Relaxed surfaces of Y4SiNi3 (Pmm2)

Miller indices refer to the conventional cell with roughly a = 3.9 Å, b = 4.1 Å, c = 10.4 Å. A slab's termination, or an adsorbate's site, needn't be the most stable one. Unless it was free, the lattice is the bulk crystal's, which may come from another functional.

A (111) slab (12 Ni, 4 Si and 16 Y atoms), relaxed in r2SCAN with the first 16 atoms held:
32
Lattice="5.6525 0 0 2.7833 10.7741 0 0 0 24.4891" pbc="T T F"
Ni 4.304 4.569 10.377
Ni 5.695 9.955 10.377
Y 1.477 5.343 10.588
Y 2.869 10.676 10.573
Y 2.912 2.119 11.175
Y 4.304 7.511 11.177
Si 5.738 2.873 11.38
Ni 7.13 8.277 11.385
Ni 1.52 3.828 13.104
Ni 2.912 9.214 13.104
Y 4.347 4.602 13.315
Y 5.738 9.935 13.3
Y 5.781 1.377 13.902
Y 7.173 6.769 13.904
Si 2.955 2.132 14.107
Ni 4.347 7.536 14.112
Y 2.892 0.563 7.958
Ni 1.477 5.332 8.004
Y 4.27 6.043 7.962
Ni 2.816 10.651 7.971
Y 5.737 2.785 8.478
Si 2.921 3.521 8.495
Y 7.08 8.176 8.562
Ni 4.248 8.905 8.742
Ni 5.796 8.565 15.733
Ni 4.406 3.09 15.822
Y 1.622 3.887 16.006
Y 2.934 9.291 15.965
Y 4.447 6.084 16.494
Ni 7.289 6.794 16.492
Y 2.994 0.674 16.644
Si 5.786 1.431 16.849

A (001) slab (6 Ni, 2 Si and 8 Y atoms), relaxed in r2SCAN with the first 8 atoms held:
16
Lattice="3.9665 0 0 0 4.0271 0 0 0 33.7966" pbc="T T F"
Y 0 2.014 12.854
Ni 1.983 0 13.648
Ni 1.983 2.014 15.003
Y 0 0 15.75
Y 1.983 2.014 18.047
Si 0 0 18.829
Ni 0 2.014 20.203
Y 1.983 0 21.004
Y 1.983 2.014 7.717
Si 0 0 8.425
Ni 0 2.014 9.777
Y 1.983 0 10.6
Y 0 2.014 23.264
Ni 1.983 0 24.082
Ni 1.983 2.014 25.36
Y 0 0 26.123

A (001) slab (6 Ni, 2 Si and 8 Y atoms), relaxed in r2SCAN with the first 8 atoms held:
16
Lattice="3.9665 0 0 0 4.0271 0 0 0 33.8478" pbc="T T F"
Y 1.983 2.014 12.843
Si 0 0 13.625
Ni 0 2.014 14.999
Y 1.983 0 15.801
Y 0 2.014 18.047
Ni 1.983 0 18.842
Ni 1.983 2.014 20.196
Y 0 0 20.943
Y 0 2.014 7.689
Ni 1.983 0 8.474
Ni 1.983 2.014 9.746
Y 0 0 10.54
Y 1.983 2.014 23.256
Si 0 0 24.039
Ni 0 2.014 25.319
Y 1.983 0 26.195

A (102) slab (12 Ni, 4 Si and 16 Y atoms), relaxed in r2SCAN with the first 12 atoms held:
32
Lattice="4.0271 0 0 0 13.0778 0 0 0 27.6993" pbc="T T F"
Ni 2.014 12.946 11.894
Y 2.014 10.029 12.163
Y 0 7 12.346
Ni 0 4.126 12.648
Ni 2.014 5.203 13.47
Y 2.014 2.292 13.743
Y 0 12.381 13.957
Si 0 9.448 14.214
Ni 2.014 10.54 15.047
Y 2.014 7.623 15.316
Y 0 4.594 15.499
Ni 0 1.72 15.801
Y 0 4.388 7.832
Si 0 1.603 8.08
Ni 2.014 2.578 8.593
Y 2.014 12.697 8.966
Y 0 9.241 9.314
Ni 0 6.437 9.684
Ni 2.014 7.64 10.347
Y 2.014 4.685 10.629
Y 0 1.74 10.935
Si 0 11.86 10.968
Ni 2.014 2.963 16.758
Y 2.014 13.026 16.827
Y 0 10.086 16.996
Si 0 7.228 17.694
Ni 2.014 8.326 17.972
Y 2.014 5.378 18.438
Y 0 2.177 18.594
Ni 0 12.273 18.803
Ni 2.014 0.293 19.422
Y 2.014 10.636 19.705

A (112) slab (15 Ni, 5 Si and 20 Y atoms), relaxed in r2SCAN with the first 16 atoms held:
40
Lattice="5.6525 0 0 -0.0858 11.8338 0 0 0 27.0584" pbc="T T F"
Ni 4.304 3.148 11.375
Y 2.912 0.579 11.587
Y 1.477 3.852 11.758
Si 0.086 1.266 11.96
Ni 0.043 8.389 12.616
Y 4.304 5.826 12.83
Y 2.869 9.045 12.972
Ni 1.477 6.524 13.21
Ni 1.52 1.798 13.858
Y 0.043 11.063 14.069
Y 4.347 2.503 14.241
Si 2.869 11.75 14.443
Ni 2.912 7.039 15.098
Y 1.52 4.476 15.313
Y 0.086 7.695 15.455
Ni 4.347 5.174 15.693
Ni 5.454 11.002 8.041
Y 4.192 8.5 8.064
Y 2.757 11.673 8.082
Ni 1.363 9.313 8.434
Y 0.047 1.832 9.12
Ni 1.464 4.413 9.191
Si 2.878 2.531 9.316
Y 4.266 5.069 9.426
Ni 2.88 9.75 10.179
Y 1.401 7.155 10.292
Y -0.01 10.373 10.595
Ni 4.266 7.747 10.683
Ni 4.403 0.51 16.45
Y 2.92 9.69 16.495
Y 1.627 1.164 16.802
Si 0.08 10.372 16.91
Ni 0.153 5.799 17.506
Y 4.437 3.236 17.665
Ni 1.634 3.917 17.889
Y 2.944 6.416 17.892
Ni 1.528 10.56 18.7
Y 0.147 8.258 19.09
Y 4.36 11.47 19.103
Si 2.983 8.951 19.496

A (112) slab (15 Ni, 5 Si and 20 Y atoms), relaxed in r2SCAN with the first 16 atoms held:
40
Lattice="5.6525 0 0 -0.0858 11.8338 0 0 0 27.0664" pbc="T T F"
Ni 0.043 8.389 11.374
Y 4.304 5.826 11.589
Y 2.869 9.045 11.73
Ni 1.477 6.524 11.968
Ni 1.52 1.798 12.616
Y 0.043 11.063 12.827
Y 4.347 2.503 12.999
Si 2.869 11.75 13.201
Ni 2.912 7.039 13.856
Y 1.52 4.476 14.071
Y 0.086 7.695 14.213
Ni 4.347 5.174 14.451
Ni 4.39 0.449 15.098
Y 2.912 9.714 15.31
Y 1.563 1.153 15.481
Si 0.086 10.401 15.684
Y 0.129 2.132 7.905
Ni 1.418 4.551 8.03
Y 4.254 5.302 8.054
Si 2.957 2.767 8.17
Y 1.404 7.099 9.233
Ni 2.771 9.639 9.16
Y -0.021 10.28 9.362
Ni 4.219 7.777 9.539
Ni 4.368 3.175 10.08
Y 2.907 0.566 10.247
Si 0.086 1.251 10.644
Y 1.488 3.848 10.593
Ni 0.095 5.806 16.423
Y 4.415 3.121 16.454
Y 2.938 6.369 16.843
Ni 1.518 3.779 16.886
Ni 1.577 10.928 17.559
Y 0.114 8.443 17.796
Y 4.446 11.657 17.926
Si 2.92 9.107 18.242
Ni 3.083 4.112 18.61
Y 1.744 1.738 18.915
Ni 4.702 2.441 19
Y 0.229 4.921 19.007

A (205) slab (24 Ni, 8 Si and 32 Y atoms), relaxed in r2SCAN with the first 24 atoms held:
64
Lattice="4.0271 0 0 0 28.7351 0 0 0 27.0109" pbc="T T F"
Y 2.014 27.329 11.416
Ni 2.014 1.523 11.468
Si 0 13.527 11.955
Y 0 16.471 12.022
Y 2.014 19.465 12.137
Ni 2.014 22.389 12.185
Ni 0 5.672 12.685
Y 0 8.562 12.701
Y 2.014 11.593 12.851
Ni 2.014 14.521 12.904
Si 0 26.526 13.391
Y 0 0.734 13.457
Y 2.014 3.728 13.572
Ni 2.014 6.652 13.62
Ni 0 18.671 14.12
Y 0 21.56 14.136
Y 2.014 24.592 14.286
Ni 2.014 27.52 14.339
Si 0 10.79 14.826
Y 0 13.733 14.892
Y 2.014 16.727 15.007
Ni 2.014 19.651 15.055
Ni 0 2.935 15.556
Y 0 5.824 15.571
Si 0 3.673 7.866
Y 0 6.467 7.937
Y 2.014 1.616 8.54
Ni 2.014 4.582 8.495
Y 0 26.892 8.552
Ni 0 24.134 8.728
Si 0 16.307 9.155
Y 0 19.07 9.223
Y 2.014 22.245 9.357
Ni 2.014 25.202 9.474
Y 0 11.09 9.928
Y 2.014 14.385 9.945
Ni 2.014 17.262 9.863
Ni 0 8.289 9.996
Si 0 0.557 10.436
Y 0 3.5 10.721
Y 2.014 6.451 10.748
Ni 2.014 9.411 10.804
Ni 0 21.322 11.168
Y 0 24.298 11.324
Y 2.014 8.851 15.687
Ni 2.014 11.841 15.882
Y 0 26.801 16.231
Y 2.014 1.01 16.377
Si 0 23.867 16.536
Ni 2.014 3.998 16.625
Ni 0 15.894 16.842
Y 0 18.842 16.94
Ni 2.014 24.925 17.004
Y 2.014 21.973 17.131
Ni 2.014 16.986 17.606
Y 0 11.002 17.679
Y 2.014 14.268 17.729
Si 0 8.041 17.841
Ni 0 0.023 18.261
Ni 2.014 9.012 18.276
Y 0 2.997 18.4
Y 2.014 6.155 18.545
Ni 2.014 1.043 18.993
Y 2.014 27.03 18.981

A (101) slab (9 Ni, 3 Si and 12 Y atoms), relaxed in r2SCAN with the first 8 atoms held:
24
Lattice="4.0271 0 0 0 11.1279 0 0 0 25.3855" pbc="T T F"
Y 0 5.543 11.376
Y 0 11.054 11.356
Si 0 2.803 12.453
Ni 0 8.384 12.46
Ni 2.014 4.087 12.943
Ni 2.014 9.65 12.943
Y 2.014 1.366 14.028
Y 2.014 6.935 14.03
Y 0 1.088 7.902
Y 0 6.906 7.949
Si 0 4.173 8.673
Ni 0 9.661 8.963
Ni 2.014 5.458 9.082
Ni 2.014 11.062 9.257
Y 2.014 2.801 10.267
Y 2.014 8.328 10.411
Y 0 4.156 15.023
Y 0 9.679 15.017
Ni 0 6.958 16.142
Si 0 1.509 16.443
Ni 2.014 2.664 16.434
Ni 2.014 8.333 16.465
Y 2.014 5.696 17.438
Y 2.014 10.967 17.554

A (010) slab (9 Ni, 3 Si and 12 Y atoms), relaxed in r2SCAN with the first 8 atoms held:
24
Lattice="3.9665 0 0 0 10.3969 0 0 0 25.3679" pbc="T T F"
Y 0 1.462 11.677
Ni 0 4.51 11.677
Y 1.983 6.665 11.677
Ni 1.983 9.709 11.677
Ni 1.983 0.667 13.691
Y 1.983 3.708 13.691
Si 0 5.883 13.691
Y 0 8.963 13.691
Y 0 1.324 7.722
Y 1.983 6.458 7.679
Ni 0 4.403 7.904
Ni 1.983 9.585 7.903
Ni 1.983 0.716 9.643
Y 1.983 3.636 9.695
Si 0 5.878 9.679
Y 0 8.887 9.676
Y 0 1.504 15.683
Ni 0 4.459 15.721
Y 1.983 6.71 15.695
Ni 1.983 9.642 15.703
Ni 1.983 0.745 17.455
Y 0 9.016 17.604
Y 1.983 3.823 17.7
Si 0 5.935 17.677

A (100) slab (9 Ni, 3 Si and 12 Y atoms), relaxed in r2SCAN with the first 8 atoms held:
24
Lattice="4.0271 0 0 0 10.3969 0 0 0 25.2161" pbc="T T F"
Y 0 1.434 11.616
Si 0 4.514 11.616
Ni 2.014 5.887 11.616
Y 2.014 8.935 11.616
Ni 2.014 0.688 13.6
Y 2.014 3.732 13.6
Y 0 6.689 13.6
Ni 0 9.73 13.6
Si 0 4.778 7.548
Ni 2.014 5.765 7.698
Y 0 1.566 7.809
Y 2.014 8.751 7.85
Ni 2.014 0.723 9.438
Ni 0 9.681 9.472
Y 2.014 3.789 9.582
Y 0 6.698 9.744
Y 0 1.457 15.531
Y 2.014 8.978 15.516
Si 0 4.512 15.686
Ni 2.014 5.893 15.738
Ni 2.014 0.733 17.27
Ni 0 9.772 17.259
Y 0 6.86 17.405
Y 2.014 3.602 17.518

A (203) slab (18 Ni, 6 Si and 24 Y atoms), relaxed in r2SCAN with the first 20 atoms held:
48
Lattice="4.0271 0 0 0 23.9579 0 0 0 26.7435" pbc="T T F"
Y 2.014 11.278 11.345
Ni 2.014 19.63 11.554
Si 0 23.935 11.733
Y 0 8.299 11.925
Y 2.014 16.779 12.208
Ni 2.014 1.17 12.416
Ni 0 5.49 12.603
Y 0 13.845 12.814
Y 2.014 22.272 13.066
Ni 2.014 6.666 13.276
Si 0 10.971 13.455
Y 0 19.293 13.647
Y 2.014 3.815 13.93
Ni 2.014 12.164 14.137
Ni 0 16.484 14.324
Y 0 0.881 14.535
Y 2.014 9.308 14.788
Ni 2.014 17.66 14.997
Si 0 21.965 15.176
Y 0 6.329 15.368
Y 0 5.044 7.814
Si 0 2.316 8.41
Y 0 10.047 8.683
Ni 2.014 3.373 8.804
Ni 0 7.364 9.341
Y 2.014 0.511 9.6
Y 0 15.7 9.607
Ni 2.014 8.673 9.842
Si 0 12.891 9.96
Y 0 21.111 10.381
Y 2.014 5.779 10.536
Ni 2.014 14.119 10.541
Ni 0 18.323 11.057
Y 0 2.905 11.204
Y 2.014 14.772 15.606
Ni 2.014 23.145 15.683
Ni 0 3.461 16.025
Y 0 11.847 16.179
Y 2.014 20.44 16.514
Ni 2.014 4.788 16.566
Y 0 17.244 17.047
Y 2.014 2.05 17.145
Si 0 9.021 17.212
Ni 2.014 10.162 17.37
Ni 0 14.281 17.665
Y 2.014 7.207 18.068
Ni 2.014 15.477 18.109
Y 2.014 12.772 18.769

A (104) slab (15 Ni, 5 Si and 20 Y atoms), relaxed in r2SCAN with the first 14 atoms held:
40
Lattice="4.0271 0 0 0 18.969 0 0 0 26.2312" pbc="T T F"
Y 2.014 4.897 11.348
Y 0 9.802 11.597
Si 0 14.808 11.998
Ni 2.014 7.734 12.059
Y 2.014 12.72 12.431
Y 0 17.659 12.731
Ni 0 3.674 13.1
Ni 2.014 15.561 13.147
Y 2.014 1.58 13.522
Y 0 6.485 13.771
Ni 2.014 4.417 14.233
Si 0 11.49 14.172
Y 2.014 9.403 14.605
Y 0 14.341 14.905
Si 0 2.485 7.772
Y 2.014 0.471 8.143
Y 0 5.17 8.42
Ni 2.014 3.267 8.666
Ni 0 10.195 9.028
Y 2.014 8.209 9.271
Y 0 12.887 9.508
Si 0 18.149 9.852
Ni 2.014 11.07 10.033
Y 2.014 16.079 10.293
Y 0 2.015 10.627
Ni 0 6.926 10.822
Ni 2.014 18.878 10.956
Ni 0 0.395 15.213
Ni 2.014 12.31 15.447
Y 2.014 17.295 15.628
Y 0 3.13 15.882
Ni 2.014 1.053 16.344
Si 0 8.127 16.507
Y 2.014 6.12 16.71
Y 0 11.084 17.004
Ni 2.014 8.984 17.143
Ni 0 16.136 17.262
Y 2.014 14.343 17.783
Y 0 0.017 18.032
Ni 2.014 17.08 18.215

A (105) slab (18 Ni, 6 Si and 24 Y atoms), relaxed in r2SCAN with the first 24 atoms held:
48
Lattice="4.0271 0 0 0 22.3923 0 0 0 27.5656" pbc="T T F"
Ni 0 6.274 11.349
Si 0 17.462 11.333
Y 2.014 4.149 11.566
Y 2.014 15.342 11.562
Y 0 9.006 12.289
Y 0 20.229 12.339
Ni 2.014 6.903 12.549
Ni 2.014 18.1 12.55
Ni 0 2.761 13.191
Si 0 13.949 13.175
Y 2.014 0.636 13.408
Y 2.014 11.829 13.403
Y 0 5.493 14.131
Y 0 16.716 14.181
Ni 2.014 3.39 14.391
Ni 2.014 14.587 14.392
Si 0 10.436 15.017
Ni 0 21.64 15.032
Y 2.014 8.317 15.245
Y 2.014 19.515 15.25
Y 0 1.98 15.973
Y 0 13.203 16.023
Ni 2.014 11.074 16.233
Ni 2.014 22.27 16.232
Si 0 2.108 7.838
Y 2.014 0.049 7.986
Y 0 4.729 8.685
Ni 2.014 2.811 8.782
Si 0 20.947 9.486
Y 2.014 7.643 9.822
Ni 0 9.623 9.763
Y 2.014 18.863 9.756
Y 0 12.259 10.499
Y 0 1.303 10.602
Ni 2.014 21.576 10.711
Ni 2.014 10.405 10.846
Ni 0 18.279 16.843
Y 2.014 4.879 17.043
Si 0 6.886 17.04
Y 2.014 16.12 17.031
Ni 2.014 7.697 17.738
Y 0 9.791 17.789
Y 0 20.982 17.783
Ni 2.014 18.893 18.004
Ni 0 14.792 18.536
Y 2.014 12.985 18.913
Y 0 17.596 19.545
Ni 2.014 15.659 19.572

A (103) slab (12 Ni, 4 Si and 16 Y atoms), relaxed in r2SCAN with the first 16 atoms held:
32
Lattice="4.0271 0 0 0 15.8016 0 0 0 24.1638" pbc="T T F"
Ni 0 1.922 10.273
Si 0 9.811 10.26
Y 0 4.798 10.551
Y 0 12.736 10.593
Y 2.014 7.803 10.976
Y 2.014 15.707 10.98
Ni 2.014 2.813 11.293
Ni 2.014 10.714 11.294
Si 0 6.824 12.87
Ni 0 14.736 12.883
Y 0 1.811 13.161
Y 0 9.749 13.203
Y 2.014 4.816 13.586
Y 2.014 12.72 13.59
Ni 2.014 7.727 13.904
Ni 2.014 15.628 13.903
Si 0 12.85 7.727
Ni 0 4.836 7.958
Y 0 15.59 8.039
Y 0 7.598 8.069
Y 2.014 10.872 8.342
Y 2.014 2.911 8.461
Ni 2.014 13.749 8.526
Ni 2.014 5.843 8.821
Ni 0 11.704 15.336
Si 0 3.814 15.638
Y 0 6.783 15.72
Y 0 14.618 15.718
Y 2.014 1.882 16.142
Y 2.014 10.02 16.081
Ni 2.014 4.751 16.165
Ni 2.014 12.724 16.205
